Relaxed point defects in NaMgSiTeSe2 (C2/m)

Each is one defect in a periodic cell, named by the atoms that it adds and removes. Nearby atoms may have rearranged, and its site needn't be the most stable one. Unless it was free, the lattice is the bulk crystal's, which may come from another functional.

Se in place of one Te atom (Mg8Na8Se17Si8Te7, charge -3, atomic moments summing to 0.5 μB), relaxed in r2SCAN:
48
Lattice="-5.4668 -5.8176 7.4617 -5.4668 5.8176 7.4617 -8.2674 -5.8176 -7.9295" pbc="T T T"
Si -8.21 -5.815 -6.454
Na -9.263 -3.511 -4.255
Te -7.89 -5.817 -2.306
Se -11.274 -7.786 -2.046
Se -11.273 -3.84 -2.04
Se -8.091 -1.892 -1.917
Se -4.642 -3.55 -1.709
Si -10.258 -5.814 -1.516
Mg -6.832 -3.746 -0.275
Mg -10.257 -2 -0.254
Mg -3.456 -1.963 -0.06
Si -10.191 -5.817 0.788
Si -6.987 0.003 0.922
Se -12.536 -9.515 1.186
Se -12.538 -2.112 1.184
Se -9.074 -7.735 1.35
Se -9.071 -3.902 1.354
Se -5.927 -1.904 1.549
Se -9.203 0.002 1.484
Te -12.546 -5.813 1.6
Te -2.559 0.004 1.929
Na -14.72 -2.308 3.214
Na -11.314 -8.091 3.478
Na -11.314 -3.541 3.474
Na -4.482 -3.604 3.654
Na -8.011 -2.039 3.658
Na -8.008 2.06 3.661
Te -16.913 -5.818 5.238
Te -10.035 -5.822 5.373
Se -13.558 -3.919 5.548
Si -8.995 0.004 5.607
Te -6.19 -0.001 5.558
Se -10.113 -2.273 5.754
Se -6.592 -3.928 5.86
Se -6.59 3.936 5.861
Si -12.412 -5.815 6.094
Mg -15.729 -3.813 7.203
Mg -12.296 -2.07 7.189
Mg -8.921 -3.852 7.402
Mg -5.45 -1.99 7.431
Mg -5.451 1.995 7.43
Si -8.836 0.003 7.979
Se -7.802 -1.877 8.89
Se -7.803 1.883 8.89
Se -11.398 -3.907 9.018
Te -11.153 0.006 9.021
Na -9.944 -2.2 11.121
Si -10.993 0.005 14.059

One interstitial Na atom (Mg16Na17Se32Si16Te16, charge +1), relaxed in r2SCAN:
97
Lattice="2.0333 -11.6351 -7.5786 -2.0333 -11.6351 7.5786 -11.7009 0 -8.0464" pbc="T T T"
Si -9.635 -11.635 -14.519
Na -10.677 -13.97 -11.845
Na -10.677 -9.301 -11.848
Te -9.319 -11.635 -9.975
Se -9.4 -15.515 -9.616
Se -9.4 -7.755 -9.616
Se -5.998 -13.585 -9.495
Te -2.583 -11.635 -9.542
Se -5.999 -9.685 -9.494
Si -8.319 -17.451 -9.073
Si -8.319 -5.819 -9.072
Si -4.994 -11.635 -8.905
Mg -11.683 -15.427 -8.047
Mg -11.682 -7.843 -8.048
Mg -8.266 -13.666 -7.929
Mg -8.266 -9.604 -7.929
Mg -4.85 -15.428 -7.806
Mg -4.849 -7.843 -7.807
Mg -1.414 -13.673 -7.655
Mg -1.415 -9.598 -7.655
Si -11.534 -11.635 -6.95
Si -8.214 -17.449 -6.786
Si -8.213 -5.821 -6.785
Si -4.822 -11.635 -6.623
Se -10.586 -21.331 -6.399
Se -10.532 -13.586 -6.359
Se -10.532 -9.684 -6.359
Se -10.585 -1.939 -6.4
Se -7.139 -19.397 -6.25
Se -7.134 -15.514 -6.241
Se -7.133 -7.757 -6.241
Se -7.139 -3.873 -6.249
Se -3.725 -13.574 -6.113
Se -3.725 -9.695 -6.112
Te -10.611 -17.45 -6.049
Se -0.254 -15.513 -6.015
Se -0.254 -7.758 -6.016
Te -10.61 -5.822 -6.049
Te -7.213 -11.635 -5.883
Te -3.741 -17.422 -5.814
Te -3.743 -5.849 -5.814
Te -0.319 -11.636 -5.702
Na -12.679 -14.013 -4.277
Na -12.679 -9.261 -4.277
Na -9.308 -19.775 -4.153
Na -9.308 -3.495 -4.153
Na -9.261 -15.132 -4.12
Na -9.26 -8.139 -4.121
Na -5.901 -20.886 -4.007
Na -5.859 -13.969 -4.019
Na -5.857 -9.302 -4.018
Na -5.894 -2.387 -3.997
Na -2.413 -19.563 -3.897
Na -2.412 -15.092 -3.905
Na -2.409 -8.174 -3.901
Na -2.416 -3.708 -3.901
Te -11.383 -11.635 -2.397
Te -7.954 -17.456 -2.229
Te -7.954 -5.813 -2.23
Te -4.514 -11.637 -2.109
Te -1.089 -17.418 -1.994
Se -11.428 -15.507 -2.031
Se -11.427 -7.764 -2.032
Te -1.088 -5.85 -1.994
Se -7.981 -13.573 -1.881
Se -7.981 -9.698 -1.881
Se -1.167 -21.358 -1.764
Se -4.563 -19.395 -1.789
Se -4.578 -15.511 -1.797
Se -4.576 -7.759 -1.796
Se -4.563 -3.875 -1.787
Se -1.167 -1.915 -1.765
Se -1.104 -13.574 -1.696
Se -1.105 -9.696 -1.696
Si -3.49 -17.447 -1.258
Si -6.899 -11.636 -1.336
Si -3.488 -5.823 -1.257
Si -0.007 -11.635 -1.186
Mg -10.3 -13.649 -0.351
Mg -10.3 -9.622 -0.351
Mg -6.864 -15.456 -0.212
Mg -3.416 -13.673 -0.156
Mg -3.415 -9.598 -0.155
Mg -6.863 -7.815 -0.212
Mg -0.001 -19.451 -0.023
Mg -0.001 -3.82 -0.021
Si -3.376 -17.458 1.026
Si -6.825 -11.636 0.955
Si -3.375 -5.814 1.027
Se -5.697 -13.55 1.538
Se -5.697 -9.722 1.538
Se -2.304 -15.509 1.557
Se -2.302 -7.762 1.559
Te -9.215 -11.637 1.695
Te -2.243 -11.636 1.734
Na -4.465 -11.64 3.655
Si -2.073 -11.636 6.394

One Na vacancy (Mg16Na15Se32Si16Te16, charge -1), relaxed in r2SCAN:
95
Lattice="2.0333 -11.6351 -7.5786 -2.0333 -11.6351 7.5786 -11.7009 0 -8.0464" pbc="T T T"
Si -9.632 -11.621 -14.498
Te -9.342 -11.626 -9.906
Te -2.495 -11.622 -9.71
Se -9.399 -15.515 -9.628
Se -9.443 -7.752 -9.613
Se -5.964 -13.569 -9.496
Se -5.969 -9.688 -9.498
Si -8.317 -17.452 -9.083
Si -4.886 -11.627 -8.956
Si -8.336 -5.85 -9.046
Mg -11.696 -15.436 -8.044
Mg -8.294 -13.625 -7.946
Mg -8.295 -9.595 -7.947
Mg -4.834 -15.426 -7.811
Mg -4.834 -7.838 -7.812
Mg -1.373 -13.625 -7.678
Mg -1.372 -9.595 -7.676
Si -11.648 -11.648 -6.886
Si -8.218 -17.454 -6.794
Si -8.214 -5.819 -6.763
Si -4.782 -11.627 -6.667
Se -10.543 -21.345 -6.427
Se -10.583 -1.933 -6.372
Se -7.154 -19.4 -6.25
Se -7.14 -15.507 -6.258
Se -10.568 -13.589 -6.339
Se -10.573 -9.703 -6.337
Se -7.137 -7.764 -6.228
Se -7.132 -3.877 -6.23
Te -10.611 -17.456 -6.051
Se -3.704 -13.569 -6.127
Se -3.698 -9.688 -6.126
Se -0.268 -15.514 -5.996
Se -0.224 -7.752 -6.011
Te -10.61 -5.82 -6.019
Te -7.173 -11.621 -5.912
Te -3.749 -17.447 -5.798
Te -3.726 -5.848 -5.811
Te -0.325 -11.626 -5.719
Na -9.528 -19.912 -4.136
Na -9.282 -15.158 -4.135
Na -9.277 -8.16 -4.138
Na -9.296 -3.473 -4.147
Na -5.893 -20.911 -4.03
Na -5.851 -13.96 -4.03
Na -5.804 -9.274 -4.014
Na -5.851 -2.325 -4.015
Na -2.419 -19.792 -3.898
Na -2.405 -15.107 -3.898
Na -2.172 -8.277 -3.909
Na -2.421 -3.523 -3.912
Na 1.017 -13.9 -3.789
Te -11.39 -11.658 -2.385
Te -7.975 -17.482 -2.233
Te -7.951 -5.813 -2.244
Te -4.523 -11.641 -2.122
Se -11.431 -7.752 -2.055
Te -1.09 -17.455 -2.025
Se -11.426 -15.526 -2.016
Te -1.091 -5.82 -1.994
Se -7.998 -13.589 -1.912
Se -7.994 -9.703 -1.919
Se -4.563 -19.399 -1.816
Se -4.568 -15.512 -1.815
Se -4.547 -7.764 -1.794
Se -4.561 -3.872 -1.786
Se -1.127 -21.338 -1.707
Se -1.117 -13.568 -1.673
Se -1.133 -1.954 -1.707
Se -1.158 -9.709 -1.617
Si -6.917 -11.646 -1.377
Si -3.486 -17.454 -1.281
Si -3.483 -5.819 -1.251
Si -0.035 -11.62 -1.126
Mg -10.325 -9.631 -0.368
Mg -10.31 -13.661 -0.349
Mg -6.867 -15.467 -0.233
Mg -6.866 -7.842 -0.231
Mg -3.424 -13.66 -0.117
Mg -3.408 -9.63 -0.098
Mg -0.002 -19.492 0.011
Mg 0.002 -7.857 -0.009
Mg -0.004 -3.802 -0.001
Si -6.815 -11.645 0.911
Si -3.364 -17.485 1.001
Si -3.383 -5.817 1.038
Se -5.735 -13.589 1.446
Se -5.738 -9.703 1.455
Se -2.307 -15.526 1.55
Se -2.303 -7.751 1.589
Te -9.21 -11.641 1.656
Te -2.343 -11.658 1.919
Na -1.017 -14.007 3.79
Na -1.016 -9.304 3.789
Si -2.086 -11.648 6.419

Na in place of one Mg atom (Mg15Na17Se32Si16Te16, charge -1), relaxed in r2SCAN:
96
Lattice="2.0333 -11.6351 -7.5786 -2.0333 -11.6351 7.5786 -11.7009 0 -8.0464" pbc="T T T"
Si -9.591 -11.648 -14.478
Na -10.664 -9.294 -11.878
Te -9.365 -11.641 -9.935
Te -2.511 -11.632 -9.706
Se -9.389 -15.536 -9.61
Se -9.401 -7.763 -9.617
Se -5.979 -13.575 -9.509
Se -5.972 -9.69 -9.496
Si -8.288 -17.478 -9.076
Si -8.316 -5.822 -9.081
Si -4.899 -11.638 -8.966
Mg -8.278 -13.666 -7.936
Mg -8.277 -9.624 -7.936
Mg -4.834 -15.434 -7.825
Mg -4.822 -7.831 -7.814
Mg -1.384 -13.646 -7.698
Mg -1.366 -9.603 -7.689
Si -11.647 -11.64 -6.904
Si -8.217 -17.436 -6.778
Si -8.216 -5.824 -6.794
Si -4.794 -11.629 -6.678
Se -10.578 -13.585 -6.369
Se -10.577 -9.695 -6.363
Se -10.578 -1.986 -6.377
Se -10.477 -21.45 -6.265
Se -7.106 -15.497 -6.264
Se -7.134 -7.765 -6.253
Se -7.138 -19.389 -6.249
Se -7.148 -3.877 -6.248
Se -3.708 -13.57 -6.144
Se -3.71 -9.699 -6.131
Se -0.271 -15.519 -6.007
Te -10.607 -5.836 -6.047
Te -10.554 -17.363 -5.926
Te -7.182 -11.634 -5.926
Se -0.394 -7.78 -5.927
Te -3.746 -17.455 -5.808
Te -3.784 -5.797 -5.815
Te -0.294 -11.648 -5.688
Na -9.284 -19.77 -4.153
Na -9.25 -8.159 -4.156
Na -9.258 -15.087 -4.137
Na -9.293 -3.5 -4.149
Na -5.851 -20.931 -4.024
Na -5.85 -13.962 -4.023
Na -5.851 -9.312 -4.023
Na -5.85 -2.328 -4.023
Na -2.418 -19.771 -3.893
Na -2.443 -15.087 -3.91
Na -2.451 -8.157 -3.887
Na -2.414 -3.502 -3.9
Na 1.015 -13.99 -3.781
Te -11.407 -11.649 -2.359
Te -7.956 -17.456 -2.239
Te -7.919 -5.799 -2.233
Te -1.147 -17.362 -2.121
Te -4.518 -11.635 -2.12
Se -11.308 -7.78 -2.12
Se -11.43 -15.52 -2.039
Te -1.095 -5.837 -2
Se -7.994 -13.57 -1.903
Se -7.992 -9.7 -1.916
Se -1.225 -21.452 -1.781
Se -4.564 -19.389 -1.798
Se -4.596 -15.497 -1.782
Se -4.568 -7.764 -1.793
Se -4.554 -3.878 -1.798
Se -1.123 -13.584 -1.675
Se -1.125 -9.694 -1.683
Se -1.125 -1.987 -1.671
Si -6.907 -11.63 -1.368
Si -3.485 -17.436 -1.268
Si -3.485 -5.824 -1.252
Si -0.055 -11.638 -1.141
Mg -10.336 -9.603 -0.358
Mg -10.318 -13.647 -0.349
Mg -6.868 -15.435 -0.222
Mg -6.88 -7.832 -0.233
Mg -3.423 -13.667 -0.11
Mg -3.425 -9.624 -0.109
Na -0.001 -19.452 -0.001
Mg -0.001 -15.5 0.001
Mg 0 -7.844 0.001
Mg -0.001 -3.817 0
Si -6.803 -11.638 0.919
Si -3.414 -17.478 1.03
Si -3.386 -5.821 1.036
Se -5.723 -13.575 1.461
Se -5.73 -9.69 1.451
Se -2.314 -15.536 1.565
Se -2.302 -7.762 1.571
Te -9.191 -11.634 1.66
Te -2.336 -11.641 1.89
Na -1.017 -13.992 3.784
Na -1.038 -9.293 3.831
Si -2.11 -11.65 6.43
